Relaxed surfaces of BaLaCa2MnFeNb2O12 (Cc)

Miller indices refer to the conventional cell with roughly a = 11.3 Å, b = 11.2 Å, c = 8.0 Å, beta = 89.8°. A slab's termination, or an adsorbate's site, needn't be the most stable one. Unless it was free, the lattice is the bulk crystal's, which may come from another functional.

A (100) slab (4 Ba, 8 Ca, 4 Fe, 4 La, 4 Mn, 8 Nb and 48 O atoms), relaxed in r2SCAN with the first 30 atoms held:
80
Lattice="8.0415 0 0 0 11.2121 0 0 0 26.9346" pbc="T T F"
Ba 3.968 5.585 11.703
Ba 7.989 5.627 11.703
Nb 1.884 2.821 11.851
Mn 5.886 2.804 11.918
Mn 1.865 8.408 11.918
Nb 5.905 8.391 11.851
La 7.729 0.071 12.099
La 3.709 11.141 12.099
O 7.999 2.65 12.287
O 3.978 8.562 12.287
O 5.608 1.079 13.002
O 1.588 10.133 13.002
O 2.043 4.378 13.079
O 6.064 6.834 13.079
O 2.232 1.613 13.381
O 6.252 9.599 13.381
O 5.366 4.104 13.554
O 1.345 7.108 13.554
O 7.875 0.373 14.56
O 3.855 10.839 14.56
Fe 5.903 0.068 14.693
Ca 3.838 2.629 14.728
O 7.835 5.053 14.689
Nb 6.008 5.509 14.71
Nb 1.987 5.703 14.71
O 3.814 6.159 14.689
Ca 7.859 8.583 14.728
Fe 1.882 11.144 14.693
Ca 0.379 2.662 14.775
Ca 4.4 8.55 14.775
O 1.488 1.598 7.949
O 5.509 9.615 7.949
O 5.985 1.628 8.454
O 1.964 9.584 8.452
Ca 7.812 3.046 8.88
O 3.881 5.406 8.915
O 7.903 5.808 8.914
Ca 3.791 8.166 8.882
Nb 1.813 0.176 9.012
Nb 5.835 11.036 9.012
Ca 4.125 2.908 9.133
Ca 0.104 8.305 9.133
Fe 1.929 5.619 9.17
Fe 5.95 5.594 9.17
O 3.766 0.332 9.321
O 7.787 10.879 9.321
O 1.581 3.811 10.159
O 6.068 3.948 10.198
O 2.047 7.265 10.199
O 5.602 7.401 10.159
O 1.625 0.925 10.805
O 5.646 10.287 10.805
O 3.776 2.661 11.357
O 7.797 8.552 11.358
O 2.18 3.977 15.566
O 6.201 7.235 15.567
O 5.666 1.644 15.812
O 1.645 9.569 15.812
O 1.994 1.313 16.174
O 6.014 9.899 16.174
O 5.519 4.603 16.257
O 1.498 6.609 16.257
O 7.916 2.927 17.109
O 3.895 8.285 17.109
Mn 1.937 2.922 17.305
Mn 5.958 8.29 17.305
Ba 3.972 0.009 17.484
O 3.874 2.865 17.53
O 7.895 8.347 17.53
Ba 7.993 11.204 17.483
Nb 5.935 2.791 17.587
Nb 1.914 8.421 17.587
La 3.929 5.517 18.05
La 7.95 5.696 18.05
O 1.836 4.336 18.408
O 5.857 6.876 18.409
O 6.015 1.275 18.585
O 1.994 9.937 18.585
O 6.018 4.22 18.789
O 1.998 6.992 18.789

A (100) slab (4 Ba, 8 Ca, 4 Fe, 4 La, 4 Mn, 8 Nb and 48 O atoms, net moment 2 μB), relaxed in r2SCAN with the first 32 atoms held:
80
Lattice="8.0415 0 0 0 11.2121 0 0 0 27.1078" pbc="T T F"
O 3.748 2.643 11.552
O 7.769 8.569 11.552
Ba 3.968 5.585 11.876
Ba 7.989 5.627 11.876
Nb 1.884 2.821 12.024
Nb 5.905 8.391 12.024
Mn 5.886 2.804 12.091
Mn 1.865 8.408 12.091
La 7.729 0.071 12.272
La 3.709 11.141 12.272
O 7.999 2.65 12.461
O 3.978 8.562 12.461
O 5.608 1.079 13.175
O 1.588 10.133 13.175
O 2.043 4.378 13.252
O 6.064 6.834 13.252
O 2.232 1.613 13.554
O 6.252 9.599 13.554
O 5.366 4.104 13.727
O 1.345 7.108 13.727
O 7.875 0.373 14.734
O 3.855 10.839 14.734
Fe 5.903 0.068 14.866
Ca 3.838 2.629 14.901
Ca 0.379 2.662 14.948
O 7.835 5.053 14.863
Nb 6.008 5.509 14.883
Nb 1.987 5.703 14.883
O 3.814 6.159 14.863
Ca 4.4 8.55 14.948
Ca 7.859 8.583 14.901
Fe 1.882 11.144 14.866
O 1.976 6.981 7.967
O 5.441 9.724 8.116
O 1.61 1.716 8.213
O 5.932 1.669 8.559
Ca 3.709 8.14 8.793
O 1.984 9.668 8.869
Ca 7.763 3.155 9.037
O 7.754 5.657 9.147
Ca 0.297 8.028 9.116
O 3.932 5.22 9.176
Fe 2.014 5.68 9.196
Nb 5.665 11.128 9.211
Nb 1.638 0.247 9.277
Ca 4.033 2.847 9.276
Fe 5.857 5.533 9.385
O 3.787 0.397 9.622
O 7.768 11.155 9.572
O 1.595 3.871 10.38
O 5.522 7.382 10.389
O 6.065 3.887 10.455
O 1.994 6.993 10.673
O 5.683 10.311 11.023
O 1.664 0.936 11.084
O 2.18 3.978 15.78
O 6.259 7.197 15.838
O 5.64 1.627 16.037
O 1.546 9.547 16.028
O 1.974 1.299 16.426
O 6.044 9.891 16.412
O 5.599 4.562 16.475
O 1.565 6.573 16.517
O 7.896 2.889 17.337
O 3.685 8.004 17.392
Mn 1.907 2.958 17.52
Mn 5.992 8.259 17.601
Nb 1.846 8.506 17.573
Ba 7.975 0.058 17.693
O 3.845 2.84 17.747
Ba 3.985 11.199 17.67
Nb 5.878 2.698 17.796
La 7.713 5.514 18.008
La 4.008 5.449 18.084
O 0.102 7.982 18.112
O 1.801 4.464 18.57
O 5.787 6.694 18.68
O 2.014 9.898 18.742
O 5.982 1.19 18.812
O 5.971 4.096 19.009

A (111) slab (4 Ba, 8 Ca, 4 Fe, 4 La, 4 Mn, 8 Nb and 48 O atoms, net moment 2 μB), relaxed in r2SCAN with the first 32 atoms held:
80
Lattice="7.9621 0 0 0.0609 11.3114 0 0 0 26.9203" pbc="T T F"
O 0.201 5.509 11.77
Ba 0.105 2.714 11.927
O 4.095 0.329 11.982
Ca 4.335 2.646 12.037
Nb 2.292 5.616 11.956
Fe 6.272 11.203 12.035
Nb 6.196 5.564 12.054
O 0.305 10.795 12.108
Nb 2.219 11.238 12.073
Ca 0.139 8.476 12.213
La 4.334 8.428 12.354
O 4.155 5.637 12.589
O 1.895 7.128 13.112
O 6.431 7.173 13.184
O 6.237 1.38 13.345
O 1.935 1.426 13.36
O 5.869 9.903 13.634
O 2.651 10.001 13.56
O 6.387 4.498 13.714
O 1.822 4.373 13.817
O 4.041 2.752 14.405
Ca 4.348 0.228 14.512
Ca 0.199 6.025 14.655
O 4.267 7.872 14.807
O 0.195 8.519 14.845
Ba 0.14 11.19 14.778
Mn 6.234 2.736 14.94
Nb 2.16 2.857 14.883
Mn 2.283 8.393 14.941
Fe 6.179 8.415 14.934
La 4.437 5.501 15.112
O 0.35 2.529 15.467
O 3.093 7.575 8.095
O 5.91 4.348 8.255
O 2.419 4.217 8.394
O 1.966 10.227 8.382
O 6.21 10.21 8.448
Ba 0.223 5.35 8.636
Ca 4.106 5.594 8.891
Ca 0.051 0.265 9.077
O 0.253 2.696 9.203
Nb 2.097 8.599 9.21
Fe 5.994 2.916 9.339
O 4.121 2.245 9.368
Mn 2.232 2.743 9.36
Mn 6.311 8.538 9.417
La 4.435 11.224 9.415
O 0.326 8.073 9.593
O 6.309 1.089 10.409
O 1.931 0.996 10.465
O 2.632 6.708 10.507
O 5.764 6.767 10.524
O 2.755 9.543 10.841
O 5.876 3.956 11.012
O 5.875 9.589 11.036
O 2.476 3.862 11.189
O 2.569 0.9 15.906
O 2.17 6.516 16.065
O 6.414 6.891 16.134
O 5.847 0.499 16.167
O 2.679 3.788 16.491
O 5.907 3.589 16.799
O 2.445 9.5 16.882
Fe 6.279 5.398 17.416
Nb 2.286 0.06 17.523
O 4.376 5.769 17.565
Ca 4.1 8.086 17.628
O 0.206 10.971 17.582
Ba 0.235 8.24 17.722
Ca 0.066 2.849 17.816
O 0.274 5.221 17.765
Nb 2.235 5.542 17.889
Nb 6.244 11.255 17.892
O 4.044 0.17 18.204
La 4.12 2.746 18.23
O 5.893 9.418 18.199
O 1.813 1.571 18.5
O 2.311 7.13 18.798
O 6.295 1.531 18.874
O 2.68 4.237 19.142

A (310) slab (6 Ba, 12 Ca, 6 Fe, 6 La, 6 Mn, 12 Nb and 72 O atoms, net moment 2 μB), relaxed in r2SCAN with the first 45 atoms held:
120
Lattice="8.0415 0 0 0.0067 17.7431 0 0 0 27.0297" pbc="T T F"
O 1.561 10.157 11.473
O 5.366 1.49 11.564
O 3.978 6.119 11.784
O 6.064 4.229 11.984
O 1.546 13.026 11.999
Ca 3.845 17.46 12.207
O 6.044 13.281 12.253
Ca 0.386 17.477 12.261
La 3.709 8.623 12.427
O 1.345 4.337 12.521
La 7.729 8.758 12.473
O 3.748 11.425 12.61
O 7.835 2.027 12.943
O 1.588 7.381 12.962
O 5.567 16.136 13.044
Nb 6.008 2.454 13.108
Nb 1.884 11.444 13.114
O 2.023 15.779 13.093
Nb 1.987 2.637 13.169
O 6.252 6.754 13.151
Mn 5.886 11.406 13.172
O 3.814 3.076 13.295
O 7.999 11.143 13.473
O 2.247 0.769 13.644
O 5.608 9.426 13.649
Ba 3.968 14.111 13.854
Ba 7.989 14.151 13.867
Ca 4.4 5.315 14.138
Ca 7.859 5.362 14.104
O 2.232 9.811 14.179
O 5.575 0.997 14.358
O 7.769 17.043 14.498
O 6.268 3.655 14.614
O 3.855 7.553 14.664
O 2.043 12.528 14.774
Fe 1.882 7.8 14.887
Fe 5.903 7.929 14.93
O 7.875 8.26 14.902
Nb 5.905 16.723 14.889
O 1.554 3.042 15.046
Mn 1.865 16.719 14.957
O 5.366 12.117 15.137
O 3.978 16.746 15.357
O 1.539 5.911 15.571
O 6.064 14.857 15.557
O 5.607 8.526 8.004
O 1.729 17.153 8.081
O 1.891 8.411 8.288
O 1.763 2.431 8.526
Ca 3.731 7.112 8.759
Ca 0.216 6.985 8.864
O 1.516 11.445 8.85
O 6.016 2.44 9.044
La 3.616 15.906 9.014
La 7.862 15.968 9.033
O 3.851 0.661 9.303
Nb 1.898 0.834 9.363
O 1.556 14.477 9.423
O 2.051 5.756 9.491
O 5.555 5.777 9.461
Nb 5.903 9.422 9.532
Nb 1.803 9.828 9.521
O 6.218 14.155 9.487
Mn 5.864 0.816 9.727
O 7.857 9.123 9.771
O 6.094 11.262 9.756
O 7.908 0.527 9.883
Ba 3.911 3.501 9.946
O 3.748 9.605 9.908
Ba 8.039 3.49 10.108
Ca 7.962 12.734 10.128
O 5.653 16.679 10.07
Ca 4.421 12.519 10.57
O 2.175 16.856 10.695
O 7.791 6.408 10.99
O 5.681 8.21 11.003
O 3.867 14.702 11.069
O 2.006 1.906 11.232
Fe 5.938 14.997 11.248
Nb 5.901 6.034 11.304
Fe 1.869 14.945 11.331
O 7.88 15.37 11.383
Mn 1.848 6.008 11.48
La 7.766 1.674 15.787
Ca 3.844 10.388 15.844
O 5.977 6.211 15.942
Ca 0.069 10.324 15.871
La 3.656 1.537 16.216
O 3.773 4.23 16.328
O 7.884 12.917 16.411
O 5.743 9.174 16.502
O 1.468 0.037 16.643
Mn 5.881 4.219 16.581
O 3.777 13.576 16.647
O 2.006 8.698 16.653
Nb 1.919 13.151 16.69
O 6.357 17.395 16.689
Nb 5.942 13.119 16.81
O 7.912 4.147 16.852
Nb 1.808 4.338 16.855
O 5.826 2.274 17.178
Ba 3.916 6.966 17.542
O 2.048 11.528 17.481
O 1.618 14.827 17.486
Ca 3.953 15.785 17.546
Ba 7.955 6.987 17.594
O 2.005 2.534 17.706
Ca 7.713 15.95 17.807
O 5.774 11.652 17.939
O 5.914 14.525 18.079
O 4.159 0.217 18.214
Fe 5.911 0.735 18.284
Fe 1.109 0.99 18.301
O 1.963 5.472 18.278
Nb 5.864 9.61 18.338
O 7.871 9.742 18.259
Mn 1.901 9.749 18.368
O 3.921 9.658 18.521
O 7.608 0.265 18.984
O 5.949 7.921 19.037
